Relaxed structures: P3121 GaAsO4(01-12) on P3221 SiO2(10-11)

1 cell of GaAsO4(01-12) on 2 of SiO2(10-11), with [2-1-10] along [1-210]; the film is strained by −1.1% and −4.0% in the plane and +2.2% along its normal. The learned potential PET-MAD placed the film on the substrate, for up to three pairs of terminations. DFT then relaxed up to 6 Å on each side of the interface, with the rest of the substrate held and the rest of the film rigid, and the same atoms of each slab alone.

The interface (18 As, 18 Ga, 144 O and 36 Si atoms), relaxed in r2SCAN+rVV10:
216
Lattice="4.874 0 0 0 13.6808 0 0 0 53.76" pbc="T T F"
O 3.217 0.142 6.95
O 0.78 6.982 6.95
O 3.18 5.485 7.097
O 0.743 12.325 7.097
Si 2.142 6.693 7.561
Si 4.579 13.533 7.561
O 1.702 3.316 7.682
O 4.139 10.157 7.682
Si 2.88 4.304 8.14
Si 0.443 11.144 8.14
O 0.51 1.047 8.295
O 2.947 7.887 8.295
Si 0.67 2.579 8.688
O 4.133 3.442 8.705
Si 3.107 9.419 8.688
O 1.696 10.282 8.705
O 1.983 5.482 9.139
O 4.42 12.323 9.139
O 1.455 2.608 10.137
O 3.892 9.449 10.137
O 3.413 0.697 10.508
Si 1.172 5.924 10.529
O 0.976 7.538 10.508
Si 3.609 12.764 10.529
O 4.59 5.261 10.73
O 2.153 12.101 10.73
Si 2.519 1.904 11.147
Si 0.082 8.745 11.147
O 3.544 3.045 11.726
O 2.13 5.372 11.705
O 1.107 9.886 11.726
O 4.567 12.213 11.705
Si 3.569 4.657 11.853
Si 1.132 11.497 11.853
O 1.675 1.264 12.363
O 4.112 8.105 12.363
O 4.112 5.041 13.321
O 1.675 11.881 13.321
Si 1.132 1.648 13.831
Si 3.569 8.488 13.831
O 4.529 1.033 14.026
O 1.107 3.26 13.958
O 2.092 7.874 14.026
O 3.544 10.1 13.958
Si 0.173 4.455 14.503
Si 2.61 11.295 14.503
O 2.092 1.036 14.979
O 1.107 5.65 15.048
O 4.529 7.876 14.979
O 3.544 12.49 15.048
Si 3.569 0.421 15.174
Si 1.132 7.262 15.174
O 4.112 3.869 15.684
O 1.675 10.709 15.684
O 4.112 0.805 16.643
O 1.675 7.645 16.643
Si 3.569 4.253 17.153
Si 1.132 11.093 17.153
O 2.092 3.638 17.348
O 3.544 5.864 17.279
O 4.529 10.478 17.348
O 1.107 12.705 17.279
Si 0.173 0.219 17.824
Si 2.61 7.059 17.824
O 4.529 3.641 18.301
O 2.092 10.481 18.301
O 1.107 1.414 18.369
O 3.544 8.255 18.369
Si 1.132 3.026 18.496
Si 3.569 9.866 18.496
O 1.675 6.474 19.006
O 4.112 13.314 19.006
O 1.675 3.41 19.964
O 4.112 10.25 19.964
Si 3.535 0.002 20.465
Si 1.164 6.881 20.481
O 1.156 8.491 20.614
O 2.039 13.104 20.591
O 3.489 1.603 20.681
O 4.536 6.352 20.701
Si 0.204 9.688 21.138
Si 2.628 2.877 21.156
O 3.674 4.037 21.524
O 2.105 6.193 21.604
O 1.165 10.877 21.635
O 4.491 13.032 21.591
Si 3.603 5.623 21.792
Si 1.124 12.481 21.77
O 4.184 9.195 22.396
O 1.731 2.551 22.467
O 1.689 12.902 23.206
O 4.09 5.841 23.306
Si 4.146 9.712 23.94
Si 1.342 2.922 23.989
O 3.564 11.2 23.999
O 4.715 2.461 24.312
O 1.366 4.521 24.252
O 1.249 7.117 24.278
Si 0.377 5.794 24.407
Si 2.714 12.508 24.394
O 3.813 0.02 24.492
O 0.767 9.675 24.564
O 3.222 8.704 24.786
O 2.293 2.137 25.028
Si 3.757 1.479 25.127
Si 1.664 8.437 25.11
O 1.879 12.422 25.749
O 4.436 5.766 25.845
O 4.098 1.306 26.727
O 1.448 8.138 26.666
O 1.277 2.831 27.503
As 4.568 5.738 27.543
O 3.696 9.808 27.497
Ga 2.026 12.456 27.514
As 0.329 1.544 27.995
O 3.809 4.294 27.972
Ga 2.639 8.381 27.968
O 1.288 5.653 28.059
O 1.179 10.985 28.224
O 3.725 12.419 28.222
O 1.326 0.259 28.338
O 3.867 7.036 28.292
Ga 2.1 4.076 28.548
As 4.41 10.905 28.541
O 4.239 1.827 29.343
O 1.772 8.566 29.563
O 4.122 10.413 30.128
O 1.829 3.505 30.258
O 3.822 5.124 30.976
O 1.442 12.074 30.972
Ga 4.535 1.314 31.09
As 2.126 8.151 31.144
O 1.433 6.645 31.484
O 3.759 8.022 31.528
Ga 0.375 10.689 31.532
O 3.723 13.411 31.543
O 1.398 1.083 31.587
As 2.835 3.887 31.557
As 2.096 13.266 31.948
Ga 4.574 6.443 31.991
O 3.836 2.655 32.118
O 1.463 9.338 32.124
O 1.809 4.243 32.842
O 4.233 11.024 33.009
O 1.797 12.843 33.554
O 4.245 5.952 33.726
O 3.905 0.845 34.439
O 1.41 7.528 34.452
Ga 2.111 3.767 34.594
As 4.558 10.609 34.616
O 3.84 9.124 34.944
O 1.311 2.17 35.026
As 0.383 6.32 35.03
O 1.313 10.467 35.028
Ga 2.832 13.159 35.027
O 3.836 3.511 35.112
As 4.556 2.028 35.438
Ga 2.116 8.872 35.464
O 1.399 5.105 35.61
O 3.9 11.788 35.616
O 4.246 6.693 36.333
O 1.796 13.473 36.501
O 4.234 1.612 37.045
O 1.808 8.402 37.218
O 1.468 3.295 37.93
O 3.847 9.977 37.944
Ga 4.548 6.216 38.086
As 2.121 13.059 38.107
O 1.403 11.574 38.435
Ga 0.395 1.928 38.519
O 3.748 4.62 38.517
As 2.82 8.77 38.521
O 3.75 12.917 38.519
O 1.399 5.96 38.603
As 2.119 4.477 38.93
Ga 4.553 11.322 38.955
O 1.463 0.556 39.108
O 3.836 7.554 39.101
O 1.809 9.142 39.825
O 4.233 2.242 39.992
O 1.797 4.062 40.537
O 4.245 10.851 40.709
O 3.905 5.744 41.422
O 1.41 12.427 41.435
As 4.558 1.827 41.599
Ga 2.111 8.666 41.578
O 3.769 0.374 41.849
O 1.285 7.028 41.782
Ga 2.777 4.47 42.002
O 3.861 8.443 42.047
As 0.367 11.232 42.004
O 1.272 1.68 42.115
As 4.586 6.965 42.368
O 1.364 9.999 42.538
Ga 2.115 0.02 42.562
O 3.93 3.067 42.653
O 4.212 11.591 43.286
O 1.782 4.904 43.447
O 4.395 6.557 44.015
O 1.852 8.136 44.195
O 1.733 13.173 44.249
O 3.818 0.933 44.567
Ga 4.345 2.592 44.641
O 1.22 2.796 45.022
As 1.954 4.302 45.023
Ga 4.504 11.146 45.063
Ga 0.797 7.017 45.267
O 3.561 4.029 45.422
O 1.383 10.754 45.413
As 2.093 9.24 45.492
O 3.748 9.505 45.595
As 2.737 13.676 45.578
O 1.307 5.439 46.057
O 3.747 12.408 46.072
O 1.312 8.216 46.627
O 1.993 0.737 46.795

The strained slab of P3121 GaAsO4(01-12) alone (18 As, 18 Ga and 72 O atoms), relaxed in r2SCAN+rVV10:
108
Lattice="4.874 0 0 0 13.6808 0 0 0 33.6" pbc="T T F"
O 3.583 7.05 6.903
O 3.792 0.595 6.968
O 0.876 2.657 7.328
O 4.205 9.862 7.368
O 1.013 5.469 7.646
O 1.495 11.483 7.668
As 4.287 5.894 7.937
Ga 2.571 13.048 7.887
As 0.049 1.349 7.996
O 3.508 4.396 8.026
Ga 3.58 8.384 8.285
Ga 1.758 3.95 8.358
As 0.042 11.005 8.394
O 1.296 0.388 8.63
O 3.957 12.332 8.787
O 4.358 6.968 9.274
O 4.051 1.783 9.372
O 2.167 8.679 9.432
O 4.791 10.12 9.838
O 1.718 3.505 10.159
O 3.811 5.073 10.922
O 1.498 12.096 10.888
Ga 4.574 1.316 11.067
As 2.186 8.174 11.063
O 1.441 6.678 11.308
As 2.79 3.85 11.437
O 1.438 1.107 11.55
Ga 0.437 10.717 11.489
O 3.774 13.401 11.534
O 3.747 8.073 11.679
Ga 4.581 6.44 11.864
As 2.137 13.29 11.885
O 3.828 2.645 12.026
O 1.455 9.328 12.032
O 1.801 4.234 12.749
O 4.224 11.014 12.916
O 1.789 12.833 13.461
O 4.237 5.942 13.634
O 3.897 0.835 14.346
O 1.402 7.518 14.36
Ga 2.103 3.757 14.502
As 4.549 10.599 14.523
O 1.302 2.16 14.933
As 0.375 6.31 14.937
O 3.831 9.115 14.851
O 1.304 10.457 14.935
Ga 2.823 13.149 14.935
O 3.827 3.501 15.019
As 4.548 2.018 15.346
Ga 2.108 8.862 15.371
O 1.391 5.095 15.517
O 3.892 11.778 15.524
O 4.238 6.683 16.241
O 1.787 13.463 16.408
O 4.226 1.602 16.953
O 1.8 8.392 17.125
O 1.46 3.285 17.838
O 3.839 9.967 17.851
Ga 4.54 6.207 17.994
As 2.112 13.049 18.015
O 1.394 11.564 18.343
Ga 0.386 1.918 18.426
O 3.739 4.61 18.425
As 2.812 8.76 18.429
O 3.741 12.907 18.427
O 1.39 5.951 18.511
As 2.111 4.468 18.838
Ga 4.545 11.312 18.863
O 1.455 0.547 19.015
O 3.828 7.544 19.009
O 1.801 9.132 19.732
O 4.224 2.232 19.9
O 1.789 4.052 20.444
O 4.237 10.841 20.617
O 3.897 5.734 21.329
O 1.402 12.417 21.343
As 4.549 1.817 21.506
Ga 2.103 8.656 21.485
O 1.276 7.018 21.69
O 3.761 0.364 21.756
Ga 2.769 4.46 21.909
As 0.359 11.222 21.912
O 1.263 1.67 22.022
O 3.853 8.433 21.954
As 4.578 6.955 22.276
O 1.356 9.989 22.446
Ga 2.106 0.01 22.47
O 3.922 3.057 22.561
O 4.204 11.581 23.194
O 1.774 4.895 23.355
O 4.386 6.547 23.922
O 1.843 8.126 24.103
O 1.725 13.163 24.157
O 3.81 0.923 24.475
Ga 4.336 2.582 24.549
O 1.211 2.786 24.929
As 1.946 4.292 24.931
Ga 4.495 11.137 24.97
Ga 0.789 7.007 25.174
O 3.553 4.019 25.329
O 1.375 10.744 25.32
As 2.084 9.23 25.399
O 3.74 9.496 25.502
As 2.729 13.666 25.486
O 1.299 5.429 25.964
O 3.738 12.398 25.979
O 1.303 8.207 26.535
O 1.985 0.727 26.703

The interface (18 As, 18 Ga, 144 O and 36 Si atoms), relaxed in r2SCAN+rVV10:
216
Lattice="4.874 0 0 0 13.6808 0 0 0 56" pbc="T T F"
O 4.256 2.595 7.455
O 1.819 9.435 7.455
Si 3.633 3.105 8.749
Si 1.196 9.945 8.749
O 3.651 4.836 8.948
O 1.214 11.677 8.948
O 2.072 2.795 9.136
O 4.509 9.635 9.136
Si 3.029 5.871 9.911
Si 0.592 12.712 9.911
O 1.151 0.482 10.007
O 3.588 7.322 10.007
O 4.458 2.668 10.144
O 2.021 9.509 10.144
Si 1.095 2.146 10.198
Si 3.532 8.986 10.198
O 1.733 5.514 10.753
O 4.17 12.354 10.753
O 1.631 2.411 11.705
O 4.068 9.251 11.705
Si 1.123 5.906 12.227
Si 3.56 12.747 12.227
O 3.544 0.659 12.33
O 4.487 5.304 12.322
O 1.107 7.499 12.33
O 2.05 12.145 12.322
Si 2.595 1.862 12.856
Si 0.158 8.702 12.856
O 2.075 5.252 13.342
O 4.512 12.092 13.342
O 3.544 3.045 13.402
O 1.107 9.886 13.402
Si 3.569 4.657 13.528
Si 1.132 11.497 13.528
O 1.675 1.264 14.038
O 4.112 8.105 14.038
O 4.112 5.041 14.996
O 1.675 11.881 14.996
Si 1.132 1.648 15.506
Si 3.569 8.488 15.506
O 1.107 3.26 15.633
O 3.544 10.1 15.633
O 4.529 1.033 15.701
O 2.092 7.874 15.701
Si 0.173 4.455 16.178
Si 2.61 11.295 16.178
O 2.092 1.036 16.655
O 1.107 5.65 16.723
O 4.529 7.876 16.655
O 3.544 12.49 16.723
Si 3.569 0.421 16.85
Si 1.132 7.262 16.85
O 4.112 3.869 17.36
O 1.675 10.709 17.36
O 4.112 0.805 18.318
O 1.675 7.645 18.318
Si 3.569 4.253 18.828
Si 1.132 11.093 18.828
O 2.092 3.638 19.023
O 3.544 5.864 18.955
O 4.529 10.478 19.023
O 1.107 12.705 18.955
Si 0.173 0.219 19.5
Si 2.61 7.059 19.5
O 1.107 1.414 20.045
O 4.529 3.641 19.976
O 3.544 8.255 20.045
O 2.092 10.481 19.976
Si 1.132 3.026 20.171
Si 3.569 9.866 20.171
O 1.675 6.474 20.681
O 4.112 13.314 20.681
O 1.675 3.41 21.64
O 4.112 10.25 21.64
Si 3.556 0.001 22.154
Si 1.149 6.867 22.155
O 1.145 8.478 22.249
O 3.503 1.609 22.332
O 2.071 13.08 22.318
O 4.535 6.289 22.373
Si 2.605 2.848 22.837
Si 0.197 9.661 22.806
O 3.6 4.02 23.316
O 2.093 6.212 23.295
O 1.136 10.85 23.343
O 4.519 13.052 23.288
Si 3.582 5.626 23.493
Si 1.133 12.456 23.481
O 4.156 9.077 23.987
O 1.652 2.421 24.067
O 1.69 12.836 24.937
O 4.078 5.939 24.992
Si 3.612 9.365 25.48
Si 1.127 2.555 25.58
O 2.192 8.623 25.58
O 4.62 1.748 25.703
O 3.386 10.941 25.702
O 0.826 4.079 26.006
Si 2.481 12.179 26.2
Si 0.045 5.456 26.275
O 2.185 1.9 26.602
O 4.644 8.761 26.558
O 1.148 6.523 26.678
O 3.548 13.283 26.706
Si 3.612 1.187 26.808
Si 1.248 8.138 26.789
O 1.448 11.864 27.375
O 3.817 5.344 27.502
O 1.863 8.472 28.224
O 4.132 1.498 28.347
Ga 1.32 12.332 29.095
As 3.784 5.66 29.189
O 2.075 2.857 29.28
O 4.489 9.825 29.304
O 2.01 0.231 29.74
As 3.027 1.539 29.665
O 2.177 5.686 29.683
O 4.471 7.066 29.703
Ga 0.802 8.485 29.659
O 4.513 12.445 29.848
O 4.49 4.305 29.89
O 2.164 11.025 30.086
Ga 1.375 4.153 30.322
As 3.823 10.968 30.314
O 3.968 1.714 31.043
O 1.637 8.548 31.278
O 4.163 10.55 31.912
O 1.59 3.565 32.03
O 4.439 5.181 32.721
O 1.914 12.144 32.717
Ga 3.69 1.369 32.834
As 1.261 8.198 32.873
O 1.948 6.698 33.241
O 4.492 8.068 33.217
O 1.949 1.143 33.321
As 0.544 3.939 33.301
Ga 2.983 10.767 33.284
O 4.499 13.471 33.314
Ga 3.685 6.498 33.737
As 1.256 13.327 33.698
O 4.412 2.707 33.859
O 1.911 9.39 33.866
O 1.565 4.295 34.583
O 4.015 11.075 34.75
O 1.577 12.895 35.295
O 4.002 6.003 35.468
O 4.343 0.897 36.18
O 1.964 7.579 36.193
Ga 1.263 3.818 36.336
As 3.69 10.661 36.357
O 4.408 9.176 36.685
O 2.063 2.222 36.767
As 2.99 6.372 36.771
O 2.061 10.519 36.769
Ga 0.542 13.211 36.769
O 4.412 3.562 36.853
As 3.691 2.079 37.18
Ga 1.258 8.924 37.205
O 1.975 5.156 37.351
O 4.348 11.839 37.358
O 4.002 6.744 38.075
O 1.578 13.525 38.242
O 4.014 1.663 38.787
O 1.565 8.453 38.959
O 1.906 3.346 39.672
O 4.401 10.029 39.685
Ga 3.7 6.268 39.828
As 1.253 13.11 39.849
O 1.971 11.625 40.177
Ga 2.979 1.979 40.26
O 4.5 4.671 40.259
O 1.975 6.012 40.345
As 0.553 8.821 40.263
O 4.498 12.968 40.261
As 1.254 4.529 40.671
Ga 3.695 11.373 40.697
O 1.911 0.608 40.849
O 4.412 7.606 40.843
O 1.565 9.194 41.566
O 4.015 2.294 41.734
O 1.577 4.113 42.278
O 4.002 10.902 42.451
O 4.343 5.796 43.163
O 1.964 12.478 43.176
As 3.69 1.879 43.34
Ga 1.263 8.717 43.319
O 2.089 7.079 43.523
O 4.479 0.425 43.59
Ga 0.596 4.521 43.743
As 3.006 11.283 43.746
O 4.387 8.494 43.788
O 2.102 1.732 43.856
As 3.661 7.017 44.109
Ga 1.259 0.072 44.303
O 2.01 10.051 44.28
O 4.318 3.118 44.395
O 4.036 11.642 45.028
O 1.592 4.956 45.189
O 3.853 6.608 45.756
O 1.522 8.188 45.937
O 1.641 13.225 45.99
O 4.43 0.985 46.309
Ga 3.903 2.644 46.383
O 2.154 2.848 46.763
As 1.42 4.353 46.765
Ga 3.744 11.198 46.804
Ga 2.577 7.068 47.008
O 4.687 4.081 47.163
As 1.281 9.291 47.233
O 1.991 10.805 47.154
As 0.637 0.047 47.319
O 4.5 9.557 47.336
O 2.067 5.49 47.798
O 4.501 12.46 47.813
O 2.062 8.268 48.369
O 1.381 0.788 48.537
